Relaxed surfaces of WNa2O4 (Fddd)

Miller indices refer to the conventional cell with roughly a = 6.2 Å, b = 12.8 Å, c = 10.6 Å. A slab's termination, or an adsorbate's site, needn't be the most stable one. Unless it was free, the lattice is the bulk crystal's, which may come from another functional.

A (111) slab (12 Na, 24 O and 6 W atoms), relaxed in r2SCAN with the first 16 atoms held:
42
Lattice="6.1058 0 0 -1.6859 6.9018 0 0 0 29.3144" pbc="T T F"
Na 2.91 0.976 11.876
Na 1.1 4.19 12.424
O 4.763 4.972 13.11
O 2.924 2.706 13.371
O 1.71 6.066 13.581
Na 5.839 0.2 13.678
O -0.281 2.475 13.907
W 4.374 3.499 14.03
W 1.321 6.41 15.284
O 1.557 0.532 15.407
Na 1.543 2.807 15.636
O 3.986 3.843 15.733
O 4.458 0.301 15.943
O 0.933 4.937 16.204
Na 4.596 5.718 16.89
Na 4.472 2.031 17.439
Na 3.864 6.352 7.594
O -0.275 5.309 7.926
O 3.292 0.596 8.382
O 0.168 1.249 8.648
O 2.491 4.877 8.811
W 1.034 5.915 8.943
Na 2.629 2.65 8.951
W -0.268 1.76 10.281
O 4.532 2.968 10.301
O 0.469 5.981 10.645
Na 4.319 5.173 10.756
O 1.239 2.458 10.939
O 5.276 0.386 11.284
O 2.106 2.621 18.031
O 0.037 0.549 18.376
Na 1.377 4.736 18.558
O -0.879 3.928 18.669
O 2.85 0.039 19.013
W 1.544 1.247 19.033
Na 4.752 0.357 20.364
W 4.662 3.994 20.371
O 3.204 5.032 20.504
O 1.108 1.758 20.666
O 4.09 2.411 20.933
O -0.135 4.6 21.389
Na 1.832 3.557 21.72

A (001) slab (8 Na, 16 O and 4 W atoms), relaxed in r2SCAN with the first 10 atoms held:
28
Lattice="6.4168 0 0 -3.2084 6.339 0 0 0 24.7738" pbc="T T F"
Na -0.802 4.754 10.358
W 0.802 1.585 11.088
Na 2.406 4.754 11.819
O -0.209 0.595 12.169
O 1.813 2.574 12.169
O -1.813 3.765 12.605
O 0.209 5.744 12.605
Na 4.011 1.585 12.955
W -0.802 4.754 13.686
Na 0.802 1.585 14.416
O 1.57 3.576 7.505
O 3.242 5.933 7.505
Na 0.802 1.585 7.821
W 2.406 4.754 8.514
Na 4.011 1.585 9.626
O 3.536 3.88 9.606
O 1.277 5.629 9.606
O 1.851 0.639 10.008
O -0.247 2.53 10.008
O 0.247 3.809 14.766
O -1.851 5.7 14.766
Na 2.406 4.754 15.148
O 5.14 0.71 15.168
O 2.881 2.459 15.168
W 4.011 1.585 16.26
Na -0.802 4.754 16.953
O 3.175 0.406 17.268
O 4.847 2.763 17.268
